Relaxed structures from a DFT study of these cases:
- a 2-atom Co cluster on bare NiSi(010), in the setting Pnma, whose b is the shortest axis
- a single Co adatom on bare NiSi(010), in the setting Pnma, whose b is the shortest axis
- a 3-atom Co cluster on bare NiSi(010), in the setting Pnma, whose b is the shortest axis

They can include metastable forms and reference structures, such as a clean host or a free molecule. Learned potentials proposed many of the starting structures, and made any amorphous part.

A slab (CoNi40Si40, net moment 0.8 μB), relaxed in r2SCAN+rVV10 with the first 32 atoms held:
81
Lattice="10.1792 0 0 0 11.0949 0 0 0 25.1" pbc="T T F"
Si 4.181 0.468 2
Si 9.271 0.468 2
Si 1.636 2.305 2
Si 6.726 2.305 2
Ni 5.048 3.819 2
Ni 10.138 3.819 2
Ni 2.504 4.502 2
Ni 7.593 4.502 2
Si 4.181 6.016 2
Si 9.271 6.016 2
Si 1.636 7.853 2
Si 6.726 7.853 2
Ni 5.048 9.367 2
Ni 10.138 9.367 2
Ni 2.504 10.049 2
Ni 7.593 10.049 2
Ni 2.586 1.046 3.674
Ni 7.676 1.046 3.674
Ni 0.041 1.728 3.674
Ni 5.131 1.728 3.674
Si 3.453 3.242 3.674
Si 8.543 3.242 3.674
Si 0.908 5.079 3.674
Si 5.998 5.079 3.674
Ni 2.586 6.593 3.674
Ni 7.676 6.593 3.674
Ni 0.041 7.276 3.674
Ni 5.131 7.276 3.674
Si 3.453 8.79 3.674
Si 8.543 8.79 3.674
Si 0.908 10.627 3.674
Si 5.998 10.627 3.674
Si 4.179 5.902 5.237
Si 9.276 5.892 5.219
Si 1.635 7.997 5.231
Si 6.728 7.974 5.221
Si 6.7 2.284 5.334
Ni 7.568 4.445 5.331
Ni 7.59 10.114 5.337
Si 4.167 0.531 5.423
Si 9.27 0.552 5.412
Si 1.61 2.202 5.443
Ni 5.019 3.76 5.359
Ni 10.126 3.752 5.372
Ni 2.482 4.417 5.367
Ni 5.027 9.433 5.353
Ni 10.107 9.457 5.371
Ni 2.478 10.128 5.393
Ni 2.587 6.62 6.708
Ni 7.691 6.604 6.687
Ni 0.036 7.272 6.697
Ni 5.148 7.263 6.735
Si 5.995 5.141 6.924
Si 0.882 5.161 6.93
Ni 7.645 1.153 7.013
Si 3.47 8.742 6.953
Si 8.493 8.726 6.954
Ni 5.119 1.699 7.149
Si 3.498 3.277 7.148
Si 8.52 3.316 7.144
Si 6.165 10.431 7.12
Si 0.845 10.579 7.22
Ni 2.544 1.068 7.259
Ni 10.142 1.663 7.258
Ni 2.479 4.843 8.503
Si 1.567 2.704 8.601
Ni 10.047 4.132 8.574
Ni 4.99 4.154 8.593
Ni 7.538 4.889 8.565
Si 4.206 6.375 8.645
Si 9.36 6.365 8.622
Si 1.758 7.592 8.607
Ni 5.066 8.997 8.591
Ni 10.065 8.963 8.57
Ni 2.46 9.803 8.567
Si 8.915 0.018 8.666
Si 4.188 0.131 8.726
Si 6.692 2.658 8.731
Si 6.718 7.237 8.695
Ni 7.505 9.378 8.827
Co 6.377 0.441 9.056

A slab (CoNi40Si40, net moment 1 μB), relaxed in r2SCAN+rVV10 with the first 32 atoms held:
81
Lattice="10.1792 0 0 0 11.0949 0 0 0 25.1" pbc="T T F"
Si 4.181 0.468 2
Si 9.271 0.468 2
Si 1.636 2.305 2
Si 6.726 2.305 2
Ni 5.048 3.819 2
Ni 10.138 3.819 2
Ni 2.504 4.502 2
Ni 7.593 4.502 2
Si 4.181 6.016 2
Si 9.271 6.016 2
Si 1.636 7.853 2
Si 6.726 7.853 2
Ni 5.048 9.367 2
Ni 10.138 9.367 2
Ni 2.504 10.049 2
Ni 7.593 10.049 2
Ni 2.586 1.046 3.674
Ni 7.676 1.046 3.674
Ni 0.041 1.728 3.674
Ni 5.131 1.728 3.674
Si 3.453 3.242 3.674
Si 8.543 3.242 3.674
Si 0.908 5.079 3.674
Si 5.998 5.079 3.674
Ni 2.586 6.593 3.674
Ni 7.676 6.593 3.674
Ni 0.041 7.276 3.674
Ni 5.131 7.276 3.674
Si 3.453 8.79 3.674
Si 8.543 8.79 3.674
Si 0.908 10.627 3.674
Si 5.998 10.627 3.674
Si 4.191 5.907 5.234
Si 1.637 7.965 5.23
Si 6.724 7.979 5.249
Si 1.615 2.288 5.333
Ni 2.48 4.452 5.332
Si 9.267 5.916 5.25
Ni 2.499 10.107 5.341
Si 4.177 0.547 5.41
Si 9.259 0.527 5.415
Si 6.7 2.21 5.434
Ni 5.038 3.76 5.371
Ni 10.11 3.766 5.356
Ni 7.574 4.426 5.368
Ni 5.018 9.447 5.372
Ni 10.119 9.428 5.355
Ni 7.57 10.12 5.388
Ni 2.596 6.597 6.711
Ni 7.676 6.617 6.759
Ni 0.055 7.265 6.769
Ni 5.126 7.274 6.751
Si 0.899 5.131 6.942
Si 5.976 5.148 6.949
Ni 2.56 1.158 7.022
Si 3.395 8.725 6.972
Si 8.561 8.755 6.968
Ni 0.044 1.7 7.134
Si 3.424 3.32 7.134
Si 8.587 3.256 7.13
Si 1.062 10.471 7.118
Ni 7.644 1.068 7.239
Ni 5.055 1.677 7.246
Si 5.942 10.603 7.19
Ni 7.577 4.766 8.499
Si 6.672 2.652 8.621
Ni 4.968 4.072 8.569
Ni 10.075 4.11 8.598
Ni 2.442 4.864 8.572
Si 4.271 6.28 8.621
Si 9.292 6.312 8.646
Si 6.835 7.671 8.606
Ni 4.977 9.055 8.559
Ni 10.161 9.069 8.581
Ni 7.553 9.856 8.56
Si 3.857 0.064 8.681
Si 9.277 0.178 8.746
Si 1.629 7.306 8.689
Si 1.623 2.661 8.754
Ni 2.419 9.444 8.818
Co 1.278 0.475 9.078

A slab (CoNi40Si40, net moment 1 μB), relaxed in r2SCAN+rVV10 with the first 32 atoms held:
81
Lattice="10.1792 0 0 0 11.0949 0 0 0 25.1" pbc="T T F"
Si 4.181 0.468 2
Si 9.271 0.468 2
Si 1.636 2.305 2
Si 6.726 2.305 2
Ni 5.048 3.819 2
Ni 10.138 3.819 2
Ni 2.504 4.502 2
Ni 7.593 4.502 2
Si 4.181 6.016 2
Si 9.271 6.016 2
Si 1.636 7.853 2
Si 6.726 7.853 2
Ni 5.048 9.367 2
Ni 10.138 9.367 2
Ni 2.504 10.049 2
Ni 7.593 10.049 2
Ni 2.586 1.046 3.674
Ni 7.676 1.046 3.674
Ni 0.041 1.728 3.674
Ni 5.131 1.728 3.674
Si 3.453 3.242 3.674
Si 8.543 3.242 3.674
Si 0.908 5.079 3.674
Si 5.998 5.079 3.674
Ni 2.586 6.593 3.674
Ni 7.676 6.593 3.674
Ni 0.041 7.276 3.674
Ni 5.131 7.276 3.674
Si 3.453 8.79 3.674
Si 8.543 8.79 3.674
Si 0.908 10.627 3.674
Si 5.998 10.627 3.674
Si 4.181 0.331 5.24
Si 9.272 0.35 5.225
Si 1.643 2.424 5.226
Si 6.725 2.414 5.244
Ni 10.112 3.874 5.332
Si 9.25 6.037 5.334
Ni 10.133 9.307 5.34
Ni 5.028 3.899 5.369
Ni 2.493 4.565 5.373
Ni 7.565 4.559 5.357
Si 4.154 6.116 5.436
Si 1.632 7.771 5.41
Si 6.715 7.791 5.416
Ni 5.024 9.291 5.389
Ni 2.472 9.964 5.372
Ni 7.572 9.985 5.354
Ni 2.579 1.045 6.72
Ni 0.051 1.723 6.697
Ni 5.134 1.702 6.737
Ni 7.69 1.055 6.754
Si 3.428 3.163 6.942
Si 8.535 3.188 6.938
Ni 0.015 7.166 7.023
Si 0.85 10.691 6.965
Si 6.017 10.662 6.965
Si 0.877 5.004 7.141
Si 6.043 5.065 7.134
Ni 7.677 6.623 7.138
Si 8.696 8.95 7.12
Ni 5.096 7.255 7.244
Si 3.396 8.823 7.202
Ni 2.508 6.65 7.253
Ni 5.031 3.537 8.489
Si 4.295 0.673 8.599
Si 1.723 2.004 8.613
Si 6.746 1.991 8.64
Ni 10.078 3.445 8.571
Ni 2.418 4.226 8.567
Ni 7.532 4.202 8.594
Si 4.12 5.654 8.613
Ni 5.009 9.574 8.565
Ni 2.43 10.398 8.559
Ni 7.617 10.364 8.582
Si 9.26 1.039 8.686
Si 6.731 8.15 8.749
Si 1.307 8.277 8.678
Si 9.254 5.66 8.759
Ni 10.051 9.994 8.82
Co 8.916 7.856 9.079

A slab (CoNi40Si40, net moment 0.2 μB), relaxed in RPBE with the first 32 atoms held:
81
Lattice="10.1792 0 0 0 11.0949 0 0 0 25.1" pbc="T T F"
Si 4.181 0.468 2
Si 9.271 0.468 2
Si 1.636 2.305 2
Si 6.726 2.305 2
Ni 5.048 3.819 2
Ni 10.138 3.819 2
Ni 2.504 4.502 2
Ni 7.593 4.502 2
Si 4.181 6.016 2
Si 9.271 6.016 2
Si 1.636 7.853 2
Si 6.726 7.853 2
Ni 5.048 9.367 2
Ni 10.138 9.367 2
Ni 2.504 10.049 2
Ni 7.593 10.049 2
Ni 2.586 1.046 3.674
Ni 7.676 1.046 3.674
Ni 0.041 1.728 3.674
Ni 5.131 1.728 3.674
Si 3.453 3.242 3.674
Si 8.543 3.242 3.674
Si 0.908 5.079 3.674
Si 5.998 5.079 3.674
Ni 2.586 6.593 3.674
Ni 7.676 6.593 3.674
Ni 0.041 7.276 3.674
Ni 5.131 7.276 3.674
Si 3.453 8.79 3.674
Si 8.543 8.79 3.674
Si 0.908 10.627 3.674
Si 5.998 10.627 3.674
Si 4.196 5.93 5.311
Si 9.279 5.946 5.332
Si 1.649 7.932 5.319
Si 6.738 7.961 5.322
Si 1.614 2.245 5.411
Ni 5.031 3.743 5.431
Ni 10.1 3.757 5.431
Ni 2.479 4.442 5.402
Ni 7.569 4.419 5.424
Ni 10.117 9.445 5.434
Ni 5.021 9.458 5.436
Ni 2.489 10.119 5.42
Si 4.189 0.593 5.497
Si 9.274 0.58 5.516
Si 6.712 2.163 5.535
Ni 7.566 10.14 5.459
Ni 2.625 6.599 6.876
Ni 7.693 6.618 6.885
Ni 0.079 7.265 6.919
Ni 5.151 7.267 6.874
Si 0.915 5.093 7.074
Si 5.981 5.1 7.082
Si 3.428 8.771 7.104
Si 8.563 8.79 7.104
Ni 2.571 1.171 7.154
Ni 0.028 1.728 7.31
Si 8.565 3.348 7.296
Si 3.451 3.373 7.288
Si 1.085 10.395 7.29
Ni 7.641 1.075 7.429
Ni 5.077 1.663 7.42
Si 5.93 10.529 7.361
Ni 4.962 4.142 8.828
Ni 10.072 4.174 8.829
Ni 2.449 4.891 8.824
Ni 7.546 4.884 8.787
Ni 4.981 8.942 8.835
Ni 7.542 9.796 8.808
Si 3.827 0.054 8.88
Si 9.279 0.159 8.948
Si 1.626 2.649 8.923
Si 6.685 2.687 8.853
Si 4.298 6.396 8.876
Si 9.313 6.418 8.907
Si 1.645 7.211 8.946
Si 6.88 7.551 8.862
Ni 10.133 8.972 8.857
Ni 2.435 9.355 9.057
Co 1.306 0.432 9.221

A slab (Co2Ni40Si40, net moment 2.2 μB), relaxed in r2SCAN+rVV10 with the first 32 atoms held:
82
Lattice="10.1792 0 0 0 11.0949 0 0 0 25.1" pbc="T T F"
Si 4.181 0.468 2
Si 9.271 0.468 2
Si 1.636 2.305 2
Si 6.726 2.305 2
Ni 5.048 3.819 2
Ni 10.138 3.819 2
Ni 2.504 4.502 2
Ni 7.593 4.502 2
Si 4.181 6.016 2
Si 9.271 6.016 2
Si 1.636 7.853 2
Si 6.726 7.853 2
Ni 5.048 9.367 2
Ni 10.138 9.367 2
Ni 2.504 10.049 2
Ni 7.593 10.049 2
Ni 2.586 1.046 3.674
Ni 7.676 1.046 3.674
Ni 0.041 1.728 3.674
Ni 5.131 1.728 3.674
Si 3.453 3.242 3.674
Si 8.543 3.242 3.674
Si 0.908 5.079 3.674
Si 5.998 5.079 3.674
Ni 2.586 6.593 3.674
Ni 7.676 6.593 3.674
Ni 0.041 7.276 3.674
Ni 5.131 7.276 3.674
Si 3.453 8.79 3.674
Si 8.543 8.79 3.674
Si 0.908 10.627 3.674
Si 5.998 10.627 3.674
Si 4.189 5.895 5.217
Si 1.635 7.958 5.233
Si 6.737 7.985 5.236
Ni 2.473 4.444 5.338
Si 9.263 5.904 5.253
Ni 2.494 10.099 5.334
Si 4.183 0.503 5.359
Si 9.258 0.539 5.434
Si 6.705 2.211 5.432
Si 1.617 2.279 5.359
Ni 5.035 3.761 5.352
Ni 10.108 3.762 5.377
Ni 7.562 4.423 5.373
Ni 5.021 9.434 5.359
Ni 10.118 9.432 5.358
Ni 7.571 10.124 5.389
Ni 2.61 6.59 6.715
Ni 5.138 7.273 6.7
Ni 7.663 6.613 6.755
Ni 0.048 7.269 6.767
Si 3.414 8.716 6.947
Ni 2.607 1.115 7
Si 0.913 5.137 6.956
Si 5.931 5.151 6.962
Si 8.554 8.759 6.964
Ni 5.09 1.647 7.106
Si 8.522 3.227 7.135
Si 3.503 3.362 7.118
Si 1.073 10.501 7.106
Ni 0.044 1.722 7.168
Si 5.914 10.573 7.209
Ni 7.619 1.071 7.276
Ni 7.532 4.742 8.493
Ni 0.003 9.111 8.548
Ni 10.022 4.108 8.563
Ni 2.473 4.875 8.603
Si 9.255 6.291 8.626
Si 4.23 6.458 8.649
Si 6.884 7.692 8.607
Ni 4.969 8.964 8.59
Ni 7.562 9.876 8.559
Si 9.296 0.197 8.745
Si 6.528 2.66 8.656
Ni 4.946 4.237 8.718
Si 1.571 7.26 8.696
Si 1.519 2.695 8.828
Ni 2.431 9.39 8.795
Si 3.906 11.092 8.853
Co 1.349 0.458 9.092
Co 3.65 2.192 9.107

A slab (Co2Ni40Si40, net moment 2.4 μB), relaxed in r2SCAN+rVV10 with the first 32 atoms held:
82
Lattice="10.1792 0 0 0 11.0949 0 0 0 25.1" pbc="T T F"
Si 4.181 0.468 2
Si 9.271 0.468 2
Si 1.636 2.305 2
Si 6.726 2.305 2
Ni 5.048 3.819 2
Ni 10.138 3.819 2
Ni 2.504 4.502 2
Ni 7.593 4.502 2
Si 4.181 6.016 2
Si 9.271 6.016 2
Si 1.636 7.853 2
Si 6.726 7.853 2
Ni 5.048 9.367 2
Ni 10.138 9.367 2
Ni 2.504 10.049 2
Ni 7.593 10.049 2
Ni 2.586 1.046 3.674
Ni 7.676 1.046 3.674
Ni 0.041 1.728 3.674
Ni 5.131 1.728 3.674
Si 3.453 3.242 3.674
Si 8.543 3.242 3.674
Si 0.908 5.079 3.674
Si 5.998 5.079 3.674
Ni 2.586 6.593 3.674
Ni 7.676 6.593 3.674
Ni 0.041 7.276 3.674
Ni 5.131 7.276 3.674
Si 3.453 8.79 3.674
Si 8.543 8.79 3.674
Si 0.908 10.627 3.674
Si 5.998 10.627 3.674
Si 9.275 0.337 5.238
Si 4.181 0.369 5.236
Si 6.728 2.422 5.222
Si 1.633 2.414 5.254
Ni 5.018 3.881 5.345
Ni 5.041 9.319 5.339
Ni 10.113 3.9 5.371
Ni 2.476 4.559 5.376
Ni 7.581 4.559 5.353
Si 4.16 6.051 5.363
Si 9.249 6.113 5.436
Si 1.62 7.778 5.434
Si 6.722 7.807 5.368
Ni 10.117 9.293 5.393
Ni 2.486 9.983 5.361
Ni 7.567 9.975 5.368
Ni 7.679 1.048 6.71
Ni 0.029 1.708 6.746
Ni 5.152 1.732 6.728
Ni 2.597 1.058 6.772
Si 3.458 3.192 6.961
Si 8.488 3.175 6.951
Ni 5.148 7.21 7.012
Si 0.921 10.661 6.965
Si 5.959 10.696 6.951
Si 6.027 4.971 7.119
Si 0.905 5.072 7.146
Ni 7.639 6.661 7.118
Si 3.608 8.923 7.115
Ni 2.585 6.607 7.173
Si 8.468 8.834 7.211
Ni 10.171 7.242 7.287
Ni 10.079 3.556 8.502
Si 9.414 0.652 8.61
Si 6.801 1.913 8.645
Ni 5.017 3.455 8.612
Ni 2.385 4.171 8.595
Ni 10.105 9.556 8.565
Ni 2.538 10.331 8.563
Ni 7.519 10.431 8.583
Si 4.13 1.06 8.709
Si 1.602 1.978 8.652
Ni 7.5 4.12 8.692
Si 9.102 5.663 8.668
Si 1.657 8.135 8.759
Ni 4.971 10.02 8.793
Si 4.039 5.617 8.865
Si 6.456 8.325 8.868
Co 6.171 6.133 9.117
Co 3.882 7.862 9.102

A slab (Co2Ni40Si40, net moment 2.3 μB), relaxed in r2SCAN+rVV10 with the first 32 atoms held:
82
Lattice="10.1792 0 0 0 11.0949 0 0 0 25.1" pbc="T T F"
Si 4.181 0.468 2
Si 9.271 0.468 2
Si 1.636 2.305 2
Si 6.726 2.305 2
Ni 5.048 3.819 2
Ni 10.138 3.819 2
Ni 2.504 4.502 2
Ni 7.593 4.502 2
Si 4.181 6.016 2
Si 9.271 6.016 2
Si 1.636 7.853 2
Si 6.726 7.853 2
Ni 5.048 9.367 2
Ni 10.138 9.367 2
Ni 2.504 10.049 2
Ni 7.593 10.049 2
Ni 2.586 1.046 3.674
Ni 7.676 1.046 3.674
Ni 0.041 1.728 3.674
Ni 5.131 1.728 3.674
Si 3.453 3.242 3.674
Si 8.543 3.242 3.674
Si 0.908 5.079 3.674
Si 5.998 5.079 3.674
Ni 2.586 6.593 3.674
Ni 7.676 6.593 3.674
Ni 0.041 7.276 3.674
Ni 5.131 7.276 3.674
Si 3.453 8.79 3.674
Si 8.543 8.79 3.674
Si 0.908 10.627 3.674
Si 5.998 10.627 3.674
Si 4.187 0.403 5.279
Si 9.219 0.405 5.295
Si 6.733 2.339 5.293
Si 1.621 2.396 5.268
Ni 7.578 4.548 5.313
Si 4.163 6.009 5.338
Ni 5.065 9.321 5.324
Ni 5.038 3.845 5.362
Ni 10.116 3.89 5.363
Ni 2.468 4.543 5.386
Si 9.248 6.101 5.431
Si 1.623 7.794 5.425
Si 6.732 7.795 5.373
Ni 10.118 9.339 5.353
Ni 2.508 9.988 5.375
Ni 7.578 9.996 5.373
Ni 2.563 1.049 6.803
Ni 0.022 1.719 6.81
Ni 5.158 1.701 6.84
Si 8.508 3.242 6.9
Si 6.006 10.658 6.939
Ni 7.699 1.127 7
Si 3.448 3.184 6.961
Ni 5.175 7.1 7.005
Si 0.914 10.638 6.959
Ni 7.658 6.647 7.095
Ni 0.067 7.289 7.143
Si 3.695 8.875 7.084
Si 6.175 4.759 7.203
Si 0.801 5.128 7.158
Ni 2.609 6.571 7.163
Si 8.48 8.775 7.172
Ni 9.996 3.638 8.519
Ni 2.334 4.24 8.542
Ni 10.134 9.458 8.529
Ni 2.592 10.199 8.497
Si 9.456 0.515 8.619
Ni 7.539 10.277 8.618
Si 1.509 2.076 8.677
Ni 7.298 3.317 8.744
Ni 4.882 3.398 8.695
Si 1.687 8.067 8.713
Si 3.808 1.127 8.799
Si 8.449 5.267 8.805
Si 4.07 5.604 8.812
Si 6.386 8.265 8.863
Ni 5.056 10.225 8.903
Si 6.261 1.234 8.974
Co 6.246 6.029 9.084
Co 3.965 7.873 9.059

A slab (Co2Ni40Si40, net moment 0.5 μB), relaxed in RPBE with the first 32 atoms held:
82
Lattice="10.1792 0 0 0 11.0949 0 0 0 25.1" pbc="T T F"
Si 4.181 0.468 2
Si 9.271 0.468 2
Si 1.636 2.305 2
Si 6.726 2.305 2
Ni 5.048 3.819 2
Ni 10.138 3.819 2
Ni 2.504 4.502 2
Ni 7.593 4.502 2
Si 4.181 6.016 2
Si 9.271 6.016 2
Si 1.636 7.853 2
Si 6.726 7.853 2
Ni 5.048 9.367 2
Ni 10.138 9.367 2
Ni 2.504 10.049 2
Ni 7.593 10.049 2
Ni 2.586 1.046 3.674
Ni 7.676 1.046 3.674
Ni 0.041 1.728 3.674
Ni 5.131 1.728 3.674
Si 3.453 3.242 3.674
Si 8.543 3.242 3.674
Si 0.908 5.079 3.674
Si 5.998 5.079 3.674
Ni 2.586 6.593 3.674
Ni 7.676 6.593 3.674
Ni 0.041 7.276 3.674
Ni 5.131 7.276 3.674
Si 3.453 8.79 3.674
Si 8.543 8.79 3.674
Si 0.908 10.627 3.674
Si 5.998 10.627 3.674
Si 9.22 0.445 5.383
Si 4.185 0.456 5.376
Si 1.64 2.348 5.357
Si 6.737 2.294 5.383
Ni 5.034 3.85 5.43
Ni 10.122 3.878 5.407
Ni 2.471 4.543 5.439
Ni 7.567 4.546 5.378
Si 4.173 6.053 5.416
Si 6.72 7.757 5.449
Ni 5.046 9.329 5.409
Ni 10.113 9.332 5.418
Ni 7.572 9.995 5.439
Si 9.267 6.121 5.501
Si 1.63 7.751 5.519
Ni 2.504 9.978 5.455
Ni 2.582 1.062 6.996
Ni 0.041 1.729 6.958
Ni 5.174 1.71 7.021
Si 8.527 3.302 7.031
Si 3.457 3.241 7.099
Ni 5.175 7.098 7.145
Si 0.909 10.6 7.099
Si 6.018 10.624 7.097
Ni 7.718 1.144 7.174
Ni 7.687 6.633 7.197
Si 6.147 4.745 7.322
Si 0.818 5.029 7.291
Ni 2.604 6.533 7.304
Ni 0.069 7.242 7.312
Si 8.475 8.799 7.297
Si 3.705 8.963 7.272
Ni 10.121 9.439 8.748
Ni 9.967 3.622 8.774
Ni 2.313 4.135 8.814
Ni 2.538 10.27 8.779
Si 9.484 0.531 8.854
Ni 7.304 3.344 8.933
Si 1.694 8.04 8.909
Ni 7.552 10.264 8.852
Si 1.428 1.929 8.987
Ni 4.856 3.397 8.96
Si 8.466 5.347 9.013
Si 3.801 1.201 9.072
Si 4.02 5.613 9.083
Si 6.342 8.257 9.091
Ni 5.038 10.258 9.132
Si 6.298 1.236 9.2
Co 6.247 5.99 9.22
Co 3.936 7.871 9.199

A slab (Co3Ni40Si40, net moment 3.5 μB), relaxed in r2SCAN+rVV10 with the first 32 atoms held:
83
Lattice="10.1792 0 0 0 11.0949 0 0 0 25.1" pbc="T T F"
Si 4.181 0.468 2
Si 9.271 0.468 2
Si 1.636 2.305 2
Si 6.726 2.305 2
Ni 5.048 3.819 2
Ni 10.138 3.819 2
Ni 2.504 4.502 2
Ni 7.593 4.502 2
Si 4.181 6.016 2
Si 9.271 6.016 2
Si 1.636 7.853 2
Si 6.726 7.853 2
Ni 5.048 9.367 2
Ni 10.138 9.367 2
Ni 2.504 10.049 2
Ni 7.593 10.049 2
Ni 2.586 1.046 3.674
Ni 7.676 1.046 3.674
Ni 0.041 1.728 3.674
Ni 5.131 1.728 3.674
Si 3.453 3.242 3.674
Si 8.543 3.242 3.674
Si 0.908 5.079 3.674
Si 5.998 5.079 3.674
Ni 2.586 6.593 3.674
Ni 7.676 6.593 3.674
Ni 0.041 7.276 3.674
Ni 5.131 7.276 3.674
Si 3.453 8.79 3.674
Si 8.543 8.79 3.674
Si 0.908 10.627 3.674
Si 5.998 10.627 3.674
Ni 5.041 3.792 5.304
Ni 2.488 4.481 5.346
Si 9.262 5.933 5.271
Si 4.201 5.983 5.297
Si 1.636 7.922 5.279
Si 6.68 7.912 5.29
Ni 2.511 10.085 5.345
Si 4.163 0.513 5.357
Si 9.255 0.521 5.43
Si 1.626 2.305 5.361
Si 6.739 2.257 5.388
Ni 10.106 3.775 5.384
Ni 7.58 4.442 5.363
Ni 5.019 9.406 5.359
Ni 10.132 9.423 5.374
Ni 7.569 10.08 5.354
Ni 2.612 6.618 6.824
Ni 7.659 6.595 6.81
Ni 0.014 7.273 6.82
Si 5.97 5.067 6.929
Ni 2.623 1.179 7.017
Ni 5.141 1.753 6.956
Si 0.905 5.14 6.952
Ni 5.167 7.196 7.003
Si 3.469 8.757 6.978
Si 8.535 8.79 6.978
Si 3.585 3.475 7.134
Si 1.125 10.517 7.091
Si 5.938 10.622 7.069
Ni 7.681 1.054 7.15
Ni 0.042 1.728 7.183
Si 8.454 3.206 7.16
Ni 7.459 4.652 8.54
Ni 0.038 9.189 8.515
Ni 9.998 4.08 8.551
Si 6.935 7.786 8.641
Ni 7.532 9.965 8.589
Si 9.286 0.217 8.722
Ni 2.386 4.877 8.662
Si 9.116 6.248 8.69
Ni 5.026 9.133 8.657
Si 1.543 2.665 8.778
Ni 4.808 4.701 8.767
Si 1.266 7.095 8.816
Si 3.774 6.956 8.926
Si 6.128 2.826 8.951
Ni 2.498 9.07 8.958
Co 1.383 0.407 9.076
Co 5.806 0.6 9.064
Co 3.748 2.268 9.056
Si 3.685 11.036 9.146

A slab (Co3Ni40Si40, net moment 3.8 μB), relaxed in r2SCAN+rVV10 with the first 32 atoms held:
83
Lattice="10.1792 0 0 0 11.0949 0 0 0 25.1" pbc="T T F"
Si 4.181 0.468 2
Si 9.271 0.468 2
Si 1.636 2.305 2
Si 6.726 2.305 2
Ni 5.048 3.819 2
Ni 10.138 3.819 2
Ni 2.504 4.502 2
Ni 7.593 4.502 2
Si 4.181 6.016 2
Si 9.271 6.016 2
Si 1.636 7.853 2
Si 6.726 7.853 2
Ni 5.048 9.367 2
Ni 10.138 9.367 2
Ni 2.504 10.049 2
Ni 7.593 10.049 2
Ni 2.586 1.046 3.674
Ni 7.676 1.046 3.674
Ni 0.041 1.728 3.674
Ni 5.131 1.728 3.674
Si 3.453 3.242 3.674
Si 8.543 3.242 3.674
Si 0.908 5.079 3.674
Si 5.998 5.079 3.674
Ni 2.586 6.593 3.674
Ni 7.676 6.593 3.674
Ni 0.041 7.276 3.674
Ni 5.131 7.276 3.674
Si 3.453 8.79 3.674
Si 8.543 8.79 3.674
Si 0.908 10.627 3.674
Si 5.998 10.627 3.674
Si 4.181 0.397 5.275
Si 9.241 0.398 5.281
Si 6.737 2.349 5.287
Si 1.624 2.39 5.274
Ni 5.033 3.848 5.349
Ni 7.589 4.528 5.312
Ni 5.054 9.329 5.348
Ni 10.123 3.885 5.376
Ni 2.473 4.549 5.385
Si 4.165 6.027 5.363
Si 9.282 6.07 5.393
Si 1.618 7.796 5.438
Si 6.711 7.812 5.355
Ni 10.117 9.33 5.363
Ni 2.495 9.995 5.372
Ni 7.567 10.005 5.35
Ni 2.565 1.054 6.818
Ni 0.022 1.721 6.814
Ni 5.157 1.698 6.821
Ni 7.708 1.093 6.93
Si 8.502 3.23 6.944
Si 3.46 3.188 6.956
Ni 7.687 6.58 6.96
Ni 5.164 7.157 7.012
Si 0.905 10.63 6.987
Si 6.017 10.651 6.973
Si 6.117 4.882 7.126
Si 8.485 8.823 7.081
Si 3.67 8.919 7.102
Si 0.837 5.112 7.168
Ni 2.584 6.615 7.194
Ni 0.024 7.252 7.19
Ni 10.022 3.651 8.538
Ni 2.587 10.252 8.529
Si 9.464 0.563 8.643
Ni 4.967 3.458 8.646
Ni 2.391 4.261 8.555
Ni 10.073 9.479 8.606
Si 1.518 2.097 8.671
Si 1.653 8.133 8.733
Ni 7.57 10.322 8.667
Si 3.835 1.256 8.826
Ni 7.392 3.759 8.77
Si 4.115 5.677 8.776
Si 6.378 1.437 8.889
Si 8.802 5.569 8.895
Ni 5.044 10.388 8.951
Co 6.322 6.108 9.065
Co 8.337 7.764 9.076
Co 3.931 7.932 9.09
Si 6.22 8.442 9.193

A slab (Co3Ni40Si40, net moment 1.8 μB), relaxed in RPBE with the first 32 atoms held:
83
Lattice="10.1792 0 0 0 11.0949 0 0 0 25.1" pbc="T T F"
Si 4.181 0.468 2
Si 9.271 0.468 2
Si 1.636 2.305 2
Si 6.726 2.305 2
Ni 5.048 3.819 2
Ni 10.138 3.819 2
Ni 2.504 4.502 2
Ni 7.593 4.502 2
Si 4.181 6.016 2
Si 9.271 6.016 2
Si 1.636 7.853 2
Si 6.726 7.853 2
Ni 5.048 9.367 2
Ni 10.138 9.367 2
Ni 2.504 10.049 2
Ni 7.593 10.049 2
Ni 2.586 1.046 3.674
Ni 7.676 1.046 3.674
Ni 0.041 1.728 3.674
Ni 5.131 1.728 3.674
Si 3.453 3.242 3.674
Si 8.543 3.242 3.674
Si 0.908 5.079 3.674
Si 5.998 5.079 3.674
Ni 2.586 6.593 3.674
Ni 7.676 6.593 3.674
Ni 0.041 7.276 3.674
Ni 5.131 7.276 3.674
Si 3.453 8.79 3.674
Si 8.543 8.79 3.674
Si 0.908 10.627 3.674
Si 5.998 10.627 3.674
Si 9.213 0.445 5.383
Si 4.186 0.452 5.377
Si 1.641 2.346 5.359
Si 6.747 2.291 5.39
Ni 5.034 3.85 5.423
Ni 10.128 3.88 5.412
Ni 2.474 4.55 5.445
Ni 7.574 4.539 5.376
Si 4.178 6.063 5.436
Si 6.7 7.739 5.444
Ni 5.047 9.33 5.434
Ni 10.109 9.329 5.416
Ni 7.56 9.984 5.443
Si 9.293 6.106 5.467
Si 1.635 7.756 5.519
Ni 2.502 9.978 5.459
Ni 2.578 1.056 6.999
Ni 0.04 1.729 6.953
Ni 5.177 1.711 7.015
Si 3.46 3.235 7.092
Si 8.537 3.318 7.051
Ni 7.708 6.555 7.116
Si 0.895 10.587 7.113
Si 6.03 10.622 7.138
Ni 7.724 1.152 7.197
Ni 5.174 7.115 7.164
Si 8.496 8.819 7.228
Si 6.13 4.767 7.299
Si 0.82 5.037 7.301
Ni 2.59 6.558 7.329
Ni 0.075 7.255 7.287
Si 3.705 8.994 7.303
Ni 9.976 3.638 8.791
Ni 2.334 4.15 8.809
Ni 10.085 9.441 8.826
Ni 2.512 10.292 8.797
Si 9.495 0.554 8.863
Ni 4.89 3.422 8.937
Si 1.661 8.064 8.939
Ni 7.579 10.264 8.903
Si 1.434 1.948 8.975
Ni 7.343 3.474 8.957
Si 4.045 5.637 9.03
Si 3.803 1.245 9.069
Si 6.326 1.298 9.183
Si 8.575 5.438 9.212
Co 6.271 6.004 9.212
Co 8.345 7.691 9.236
Co 3.907 7.888 9.231
Ni 5.022 10.319 9.167
Si 6.208 8.33 9.392
